Relaxed structures: Fm-3m Au(110) on C2/m Sc2Si2O7(010)

5 cells of Au(110) on 2 of Sc2Si2O7(010), with [1-11] along [101]; the film is strained by +2.8% and −3.2% in the plane and +0.1% along its normal. The learned potential PET-MAD placed the film on the substrate, for up to three pairs of terminations. DFT then relaxed up to 6 Å on each side of the interface, with the rest of the substrate held and the rest of the film rigid, and the same atoms of each slab alone.

The interface (Au40O70Sc20Si20), relaxed in r2SCAN+rVV10:
150
Lattice="3.2479 6.3531 0 -6.1141 6.3531 0 0 0 46.08" pbc="T T F"
O 0.714 1.758 7.021
O -2.15 4.596 7.018
O -0.719 8.111 7.021
O -3.583 10.949 7.018
Sc -0.717 3.176 7.102
Sc -2.15 9.529 7.102
O -3.774 6.353 8.209
O 0.907 6.353 8.209
Si -2.99 4.953 8.347
Si 1.691 4.953 8.347
Si -4.556 7.753 8.347
Si 0.125 7.753 8.347
O -1.839 2.424 8.549
O 0.405 3.931 8.549
O -3.272 8.777 8.549
O -1.029 10.284 8.549
O 0.653 1.441 9.721
O -2.086 4.913 9.721
O -0.78 7.794 9.721
O -3.519 11.266 9.721
Sc -0.717 3.177 10.128
Sc -2.15 9.531 10.128
Sc 0 0.001 11.058
Sc -1.433 6.354 11.058
O -1.366 1.674 11.374
O -0.069 4.68 11.375
O -2.799 8.027 11.374
O -1.502 11.034 11.375
O -3.057 3.177 12.701
O 1.624 3.177 12.701
Si -3.807 4.601 12.701
Si 0.874 4.601 12.701
O -2.588 5.679 12.701
O 2.093 5.679 12.701
O -4.959 7.027 12.701
O -0.278 7.027 12.701
Si -3.74 8.105 12.701
Si 0.941 8.105 12.701
O -1.378 1.675 14.041
O -0.055 4.678 14.041
O -2.812 8.028 14.041
O -1.488 11.031 14.041
Sc 0 0 14.321
Sc -1.433 6.353 14.321
Sc -0.717 3.177 15.33
Sc -2.15 9.53 15.33
O 0.662 1.502 15.609
O -2.095 4.851 15.609
O -0.771 7.855 15.609
O -3.528 11.204 15.609
O -1.872 2.503 16.949
O 0.439 3.85 16.949
Si -3.024 4.929 16.949
Si 1.657 4.929 16.949
O -3.774 6.353 16.949
O 0.907 6.353 16.949
Si -4.523 7.778 16.949
Si 0.158 7.778 16.949
O -3.305 8.856 16.949
O -0.994 10.203 16.949
O 0.662 1.502 18.29
O -2.095 4.851 18.29
O -0.771 7.855 18.29
O -3.528 11.204 18.29
Sc -0.717 3.177 18.569
Sc -2.15 9.53 18.569
Sc 0 0 19.578
Sc -1.433 6.353 19.578
O -1.378 1.675 19.857
O -0.055 4.678 19.857
O -2.812 8.028 19.857
O -1.488 11.031 19.857
O -3.057 3.177 21.198
O 1.624 3.177 21.198
Si -3.807 4.601 21.198
Si 0.874 4.601 21.198
O -2.588 5.679 21.198
O 2.093 5.679 21.198
O -4.959 7.027 21.198
O -0.278 7.027 21.198
Si -3.74 8.105 21.198
Si 0.941 8.105 21.198
O -1.378 1.674 22.532
O -0.072 4.683 22.525
O -2.794 8.023 22.525
O -1.489 11.033 22.532
Sc 0 0 22.826
Sc -1.433 6.353 22.829
Sc -0.738 3.191 23.784
Sc -2.13 9.515 23.783
O 0.62 1.505 24.124
O -3.489 11.2 24.123
O -2.144 4.917 24.152
O -0.723 7.79 24.151
O 0.388 3.999 25.339
O -3.256 8.706 25.337
O -1.852 2.526 25.424
O -1.016 10.179 25.422
Si 1.725 4.94 25.488
Si -3.07 4.954 25.504
Si -4.593 7.766 25.488
Si 0.201 7.751 25.504
O -3.952 6.295 25.586
O 1.084 6.411 25.586
O 0.684 1.801 26.809
O -2.162 4.78 26.846
O -0.709 7.924 26.845
O -3.55 10.906 26.808
Sc -0.698 3.302 26.882
Sc -2.171 9.403 26.881
Au -2.772 5.755 28.889
Au -0.13 6.933 28.886
Au 1.608 3.167 29.086
Au -0.909 1.822 29.221
Au -1.992 10.866 29.226
Au -0.585 4.469 30.198
Au -2.317 8.217 30.202
Au 0.173 9.519 30.317
Au 1.917 5.701 30.426
Au -4.821 6.985 30.427
Au -2.69 5.673 31.81
Au -0.222 7.004 31.809
Au 1.6 3.163 31.949
Au -0.905 1.901 32.005
Au -2.008 10.777 32.008
Au -0.582 4.472 33.309
Au -2.333 8.203 33.309
Au 0.166 9.514 33.312
Au 1.932 5.713 33.353
Au -4.848 6.964 33.352
Au -0.924 1.891 34.85
Au 1.598 3.161 34.85
Au -2.72 5.702 34.85
Au -0.198 6.973 34.85
Au -1.994 10.785 34.85
Au -0.561 4.432 36.255
Au 1.961 5.703 36.255
Au -4.879 6.973 36.255
Au -2.357 8.244 36.255
Au 0.165 9.514 36.255
Au -0.925 1.886 37.851
Au 1.597 3.157 37.851
Au -2.721 5.698 37.851
Au -0.199 6.969 37.851
Au -1.995 10.781 37.851
Au -0.562 4.426 39.102
Au 1.96 5.697 39.102
Au -4.88 6.967 39.102
Au -2.358 8.238 39.102
Au 0.163 9.509 39.102

The strained slab of Fm-3m Au(110) alone (Au40), relaxed in r2SCAN+rVV10:
40
Lattice="3.2479 6.3531 0 -6.1141 6.3531 0 0 0 23.04" pbc="T T F"
Au -0.925 1.886 6.519
Au 1.597 3.159 6.52
Au -2.72 5.698 6.523
Au -0.198 6.967 6.519
Au -1.996 10.783 6.522
Au -0.564 4.426 7.777
Au 1.958 5.697 7.776
Au -4.882 6.969 7.771
Au -2.359 8.238 7.772
Au 0.163 9.508 7.772
Au -0.933 1.884 9.365
Au 1.591 3.153 9.366
Au -2.729 5.697 9.368
Au -0.207 6.965 9.366
Au -2.002 10.779 9.367
Au -0.568 4.426 10.768
Au 1.953 5.698 10.768
Au -4.886 6.969 10.768
Au -2.363 8.241 10.768
Au 0.159 9.509 10.767
Au -0.928 1.89 12.269
Au 1.594 3.161 12.269
Au -2.724 5.702 12.269
Au -0.202 6.972 12.269
Au -1.998 10.784 12.269
Au -0.565 4.431 13.675
Au 1.957 5.702 13.675
Au -4.883 6.973 13.675
Au -2.361 8.243 13.675
Au 0.161 9.514 13.675
Au -0.929 1.886 15.27
Au 1.593 3.156 15.27
Au -2.725 5.698 15.27
Au -0.203 6.968 15.27
Au -1.999 10.78 15.27
Au -0.566 4.426 16.521
Au 1.956 5.696 16.521
Au -4.884 6.967 16.521
Au -2.362 8.238 16.521
Au 0.16 9.508 16.521
